Relaxed structures from a DFT study of the aqueous equilibrium [Ga(H2O)6]³⁺ + C2H2O2S²⁻ ⇌ [Ga(C2H2O2S)(H2O)4]⁺ + 2 H2O; ligand, in any protonation state: thioglycolate

They can include metastable forms and fragments. Learned potentials proposed many of the starting structures.

A dissolved species (2 C, 1 Ga, 10 H, 6 O and 1 S atoms, charge +1, singlet), relaxed in B3LYP-D4 in a continuum of water:
20
pbc="F F F"
Ga 0.212 -0.086 -0.217
S -0.178 -1.737 1.297
C -1.217 -0.676 2.373
C -1.44 0.764 1.908
O -0.885 1.165 0.809
O -2.146 1.504 2.603
H -2.211 -1.133 2.487
H -0.769 -0.622 3.376
O 1.428 -1.192 -1.479
O -1.366 -0.567 -1.511
O 0.511 1.493 -1.497
O 1.985 0.639 0.623
H 2.58 1.14 0.038
H 2.315 -0.831 -1.649
H -1.615 -1.507 -1.498
H -0.212 2.145 -1.51
H 2.535 -0.027 1.07
H -1.271 -0.322 -2.448
H 1.052 -1.417 -2.349
H 0.693 1.265 -2.425

A dissolved species (2 C, 1 Ga, 12 H, 7 O and 1 S atoms, charge +1, singlet), relaxed in B3LYP-D4 in a continuum of water:
23
pbc="F F F"
Ga -1.057 0.319 0.518
S 2.655 -1.723 -1.949
C 2.883 -0.116 -1.103
C 1.556 0.57 -0.853
O 0.813 0.005 0.034
O 1.246 1.595 -1.488
H 3.413 -0.27 -0.153
H 3.502 0.492 -1.774
O -1.055 2.1 -0.45
O -1.546 -0.65 -1.268
O -2.829 0.533 1.018
O -0.304 1.265 2.198
O -0.842 -1.518 1.475
H -0.914 1.266 2.956
H -0.203 2.096 -0.992
H -2.394 -1.126 -1.242
H -0.075 -2.029 1.162
H -3.148 -0.19 1.577
H -1.796 2.209 -1.069
H 2.044 -2.362 -0.93
H -0.886 -1.283 -1.599
H 0.546 0.93 2.531
H -1.609 -2.111 1.403

A dissolved species (2 C, 1 Ga, 8 H, 5 O and 1 S atoms, charge +1, singlet), relaxed in B3LYP-D4 in a continuum of water:
17
pbc="F F F"
Ga 0.41 0.017 -0.216
S -1.114 -0.024 -1.837
C -2.538 -0.002 -0.681
C -2.205 0.144 0.804
O -0.959 0.148 1.167
O -3.132 0.242 1.612
H -3.206 0.827 -0.955
H -3.109 -0.936 -0.793
O 2.036 -0.094 -1.491
O 1.204 -1.52 0.752
O 1.275 1.646 0.5
H 2.92 0.087 -1.123
H 2.168 -1.65 0.711
H 0.955 1.952 1.368
H 2.245 1.729 0.502
H 2.122 -0.921 -1.998
H 0.927 -1.645 1.678

A dissolved species (2 C, 1 Ga, 8 H, 5 O and 1 S atoms, charge +1, singlet), relaxed in B3LYP-D4 in a continuum of water:
17
pbc="F F F"
Ga -0.119 -0.616 -0.593
S -1.392 -0.697 1.26
C -1.221 1.049 1.759
C -0.341 1.864 0.857
O 0.215 1.413 -0.151
O -0.203 3.112 1.219
H -2.208 1.54 1.784
H -0.803 1.117 2.776
O -0.141 -2.691 -0.84
O 1.866 -0.785 -0.31
O -0.486 -0.218 -2.339
H 0.106 -3.005 -1.728
H 2.392 0.028 -0.414
H -0.742 -1 -2.851
H 2.318 -1.483 -0.818
H 0.379 3.597 0.599
H 0.38 -3.223 -0.212

A dissolved species (2 C, 1 Ga, 8 H, 5 O and 1 S atoms, charge +1, singlet), relaxed in B3LYP-D4 in a continuum of water:
17
pbc="F F F"
Ga 0.412 0.015 -0.217
S -1.105 -0.03 -1.844
C -2.534 -0.004 -0.694
C -2.207 0.125 0.795
O -0.962 0.13 1.162
O -3.137 0.209 1.6
H -3.191 0.836 -0.961
H -3.115 -0.93 -0.818
O 2.049 -0.079 -1.481
O 1.211 -1.523 0.745
O 1.263 1.649 0.506
H 2.927 0.128 -1.114
H 2.179 -1.637 0.723
H 0.903 1.979 1.349
H 2.234 1.713 0.56
H 2.156 -0.914 -1.973
H 0.916 -1.666 1.662

A dissolved species with 12 outer waters (2 C, 1 Ga, 34 H, 18 O and 1 S atoms, charge +1, singlet), relaxed in B3LYP-D4 in a continuum of water:
56
pbc="F F F"
Ga 0.102 -0.458 0.467
S -0.103 -2.365 1.826
C -0.797 -1.452 3.251
C -1.284 -0.039 2.941
O -1.052 0.464 1.787
O -1.88 0.594 3.835
H -1.641 -2.014 3.675
H -0.037 -1.361 4.042
O 1.335 -1.311 -0.874
O -1.524 -0.767 -0.763
O 0.232 1.312 -0.434
O 1.78 0.212 1.482
H 2.298 0.933 1.038
H 2.006 -0.707 -1.295
H -1.868 -1.698 -0.825
H -0.343 2.054 -0.099
H 2.408 -0.499 1.765
H -1.334 -0.529 -1.724
H 0.913 -1.876 -1.581
H 0.393 1.434 -1.403
O -2.325 -4.588 1.038
H -1.899 -5.459 1.077
H -1.648 -3.958 1.376
O -2.266 -3.297 -1.335
H -2.359 -3.883 -0.539
H -3.089 -3.387 -1.839
O 3.099 0.453 -1.87
H 3.977 0.187 -2.18
H 3.238 1.111 -1.143
O -1.033 -0.37 -3.333
H -0.566 -1.227 -3.409
H -0.326 0.312 -3.363
O 0.915 1.535 -3.03
H 1.013 2.403 -3.449
H 1.825 1.206 -2.835
O 1.345 4.312 -0.051
H 0.406 4.044 0.018
H 1.412 4.764 -0.906
O -1.33 3.317 0.366
H -1.484 3.31 1.344
H -2.104 2.831 -0.009
O 3.095 2.213 0.213
H 2.473 2.978 0.097
H 3.898 2.576 0.615
O 0.088 -2.853 -2.671
H 0.529 -3.632 -3.041
H -0.735 -3.178 -2.23
O -1.904 3.265 3.07
H -1.255 3.706 3.637
H -1.909 2.322 3.37
O -3.258 1.543 -0.533
H -2.727 0.72 -0.563
H -3.595 1.652 -1.435
O 3.075 -1.99 2.387
H 3.63 -2.455 1.741
H 2.19 -2.409 2.303
